Relaxed structures: I41md TaAs(103) on Fm-3m CdF2(110)

3 cells of TaAs(103) on 4 of CdF2(110), with [33-1] along [1-1-1]; the film is strained by +4.3% and −2.3% in the plane and −0.7% along its normal. The learned potential PET-MAD placed the film on the substrate, for up to three pairs of terminations. DFT then relaxed up to 6 Å on each side of the interface, with the rest of the substrate held and the rest of the film rigid, and the same atoms of each slab alone.

The interface (30 As, 40 Cd, 80 F and 30 Ta atoms), relaxed in r2SCAN+rVV10:
180
Lattice="7.6063 5.3784 0 -7.6063 5.3784 0 0 0 44.8" pbc="T T F"
F 0.003 1.417 7.012
F -3.805 3.964 7.006
F -0.002 3.964 7.006
F 3.801 3.964 7.006
F -3.8 6.795 7.012
F 0.003 6.795 7.012
F 3.806 6.795 7.012
F -0.002 9.342 7.006
Cd -1.9 2.69 7.203
Cd 1.903 2.69 7.203
Cd -1.9 8.069 7.203
Cd 1.903 8.069 7.203
Cd -3.804 5.378 8.853
Cd -0.001 5.378 8.853
Cd 3.802 5.378 8.853
Cd 7.605 5.378 8.853
F -5.707 4.059 8.988
F -1.903 4.059 8.988
F 1.9 4.058 8.988
F 5.703 4.059 8.988
F -5.705 6.697 8.985
F -1.901 6.697 8.985
F 1.902 6.697 8.985
F 5.705 6.697 8.985
F -0.001 1.342 10.834
F -3.805 4.034 10.833
F -0.002 4.034 10.833
F 3.801 4.033 10.833
F -3.804 6.721 10.834
F -0.001 6.721 10.834
F 3.802 6.721 10.834
F -0.002 9.412 10.833
Cd -1.903 2.689 10.869
Cd 1.901 2.689 10.869
Cd -1.903 8.067 10.869
Cd 1.9 8.067 10.869
Cd 0 0 12.735
F -1.902 1.345 12.735
F 1.902 1.345 12.735
F -5.705 4.034 12.735
F -1.902 4.034 12.735
F 1.902 4.034 12.735
F 5.705 4.034 12.735
Cd -3.803 5.378 12.735
Cd 0 5.378 12.735
Cd 3.803 5.378 12.735
F -1.902 6.723 12.735
F 1.902 6.723 12.735
F 0 1.345 14.636
Cd -1.902 2.689 14.636
Cd 1.902 2.689 14.636
F -3.803 4.034 14.636
F 0 4.034 14.636
F 3.803 4.034 14.636
F -3.803 6.723 14.636
F 0 6.723 14.636
F 3.803 6.723 14.636
Cd -1.902 8.068 14.636
Cd 1.902 8.068 14.636
F 0 9.412 14.636
Cd 0 0 16.538
F -1.902 1.345 16.538
F 1.902 1.345 16.538
F -5.705 4.034 16.538
F -1.902 4.034 16.538
F 1.902 4.034 16.538
F 5.705 4.034 16.538
Cd -3.803 5.378 16.538
Cd 0 5.378 16.538
Cd 3.803 5.378 16.538
F -1.902 6.723 16.538
F 1.902 6.723 16.538
F 0 1.345 18.439
Cd -1.902 2.689 18.439
Cd 1.902 2.689 18.439
F -3.803 4.034 18.439
F 0 4.034 18.439
F 3.803 4.034 18.439
F -3.803 6.723 18.439
F 0 6.723 18.439
F 3.803 6.723 18.439
Cd -1.902 8.068 18.439
Cd 1.902 8.068 18.439
F 0 9.412 18.439
Cd 0.016 0.022 20.315
F -1.927 4.023 20.309
F 5.72 4.05 20.265
Cd -0.023 5.364 20.349
Cd 3.778 5.399 20.312
F -1.885 6.702 20.314
F 5.7 6.696 20.303
F -5.701 4.062 20.445
F 1.893 4.051 20.419
Cd -3.777 5.371 20.379
F -5.595 6.74 20.354
F 1.774 6.755 20.356
F 0.085 1.45 22.094
F 3.673 6.81 22.081
Cd -1.905 8.103 22.12
Cd -1.93 2.642 22.164
Cd 2.013 2.702 22.25
F -0.221 4.116 22.32
F 4.001 4.108 22.265
Cd 1.842 8.123 22.3
F -0.19 9.504 22.32
F -3.652 4.085 22.404
F -3.604 6.718 22.364
F -0.137 6.783 22.379
F 5.627 6.486 23.721
F 1.997 4.141 23.9
F 1.978 1.405 24.024
Cd 0.078 0.196 24.051
F -5.813 4.118 24.051
Cd 0.166 5.414 24.127
Cd 3.686 5.542 24.095
F 1.921 6.821 24.128
Cd -4 5.303 24.295
F -2.238 6.433 25.045
F -2.572 3.43 25.113
F 5.274 4.287 25.105
As -0.428 1.087 26.45
As -0.258 8.212 26.391
As -0.323 4.651 26.498
Ta -2.215 2.913 27.038
As 2.838 4.673 27.017
As -4.742 6.44 27.01
Ta 5.475 4.574 27.122
Ta -2.11 6.495 27.138
As 2.811 8.205 27.05
Ta 1.054 2.835 27.789
Ta 1.041 6.459 27.848
Ta 1.03 10.024 27.797
As 5.043 6.441 28.944
As -2.555 4.654 28.961
As -2.554 8.232 29.008
Ta 3.251 4.655 29.62
Ta -4.357 6.436 29.62
Ta 3.254 8.233 29.633
As 0.67 1.063 29.656
As 0.675 4.627 29.67
As 0.67 8.252 29.677
Ta -1.158 2.853 30.285
Ta 6.458 4.657 30.302
Ta -1.135 6.435 30.303
As 2.837 2.855 31.54
As -4.77 4.647 31.54
As 2.837 6.44 31.54
Ta 1.049 1.07 32.212
As -1.544 4.646 32.19
Ta 1.049 4.656 32.212
As 6.062 6.439 32.19
As -1.544 8.232 32.19
Ta 1.049 8.241 32.212
Ta -3.356 2.861 32.845
Ta 4.251 4.654 32.845
Ta -3.356 6.447 32.845
As 0.647 2.858 34.123
As 0.647 6.444 34.123
As 0.647 10.03 34.123
As 3.789 2.859 34.683
As -3.818 4.652 34.683
As 3.789 6.445 34.683
Ta -1.18 1.065 34.808
Ta -1.18 4.65 34.808
Ta -1.18 8.236 34.808
Ta 1.978 4.651 35.612
Ta -5.628 6.443 35.612
Ta 1.978 8.236 35.612
As -1.803 2.857 36.742
As 5.803 4.65 36.742
As -1.803 6.443 36.742
Ta -3.536 4.649 37.115
Ta 4.071 6.442 37.115
Ta -3.536 8.235 37.115
Ta -0.134 1.065 37.409
Ta -0.134 4.651 37.409
Ta -0.134 8.237 37.409
As 1.686 2.86 37.785
As -5.921 4.653 37.785
As 1.686 6.445 37.785

The strained slab of I41md TaAs(103) alone (30 As and 30 Ta atoms), relaxed in r2SCAN+rVV10:
60
Lattice="7.6063 5.3784 0 -7.6063 5.3784 0 0 0 25.6" pbc="T T F"
As -0.464 1.058 7.097
As -0.464 4.644 7.097
As -0.464 8.23 7.097
As 2.904 4.644 7.675
As -4.702 6.437 7.675
As 2.904 8.229 7.675
Ta -2.099 2.851 8.005
Ta 5.507 4.644 8.005
Ta -2.099 6.437 8.005
Ta 1.055 2.851 8.431
Ta -6.552 4.644 8.431
Ta 1.055 6.437 8.431
As -2.624 4.644 9.756
As 4.982 6.437 9.756
As -2.624 8.229 9.756
As 0.627 1.058 10.31
As 0.627 4.644 10.31
Ta 3.187 4.644 10.326
Ta -4.42 6.437 10.326
As 0.627 8.23 10.31
Ta 3.187 8.23 10.326
Ta -1.182 2.851 10.989
Ta 6.424 4.644 10.989
Ta -1.182 6.436 10.989
As 2.773 2.849 12.227
As -4.833 4.642 12.227
As 2.773 6.435 12.227
Ta 0.985 1.065 12.899
As -1.608 4.641 12.877
Ta 0.985 4.651 12.899
As 5.999 6.434 12.877
As -1.608 8.227 12.877
Ta 0.986 8.236 12.899
Ta -3.42 2.856 13.532
Ta 4.187 4.649 13.532
Ta -3.42 6.441 13.532
As 0.583 2.853 14.809
As 0.583 6.439 14.809
As 0.583 10.025 14.809
As 3.725 2.854 15.37
As -3.881 4.647 15.37
As 3.725 6.44 15.37
Ta -1.244 1.059 15.495
Ta -1.244 4.645 15.495
Ta -1.244 8.231 15.495
Ta 1.914 4.645 16.299
Ta -5.692 6.438 16.299
Ta 1.914 8.231 16.299
As -1.867 2.852 17.429
As 5.739 4.645 17.429
As -1.867 6.438 17.429
Ta 4.007 2.851 17.802
Ta -3.599 4.644 17.802
Ta 4.007 6.437 17.802
Ta -0.198 1.06 18.096
Ta -0.198 4.646 18.096
Ta -0.198 8.232 18.096
As 1.622 2.855 18.472
As -5.984 4.647 18.472
As 1.622 6.44 18.472
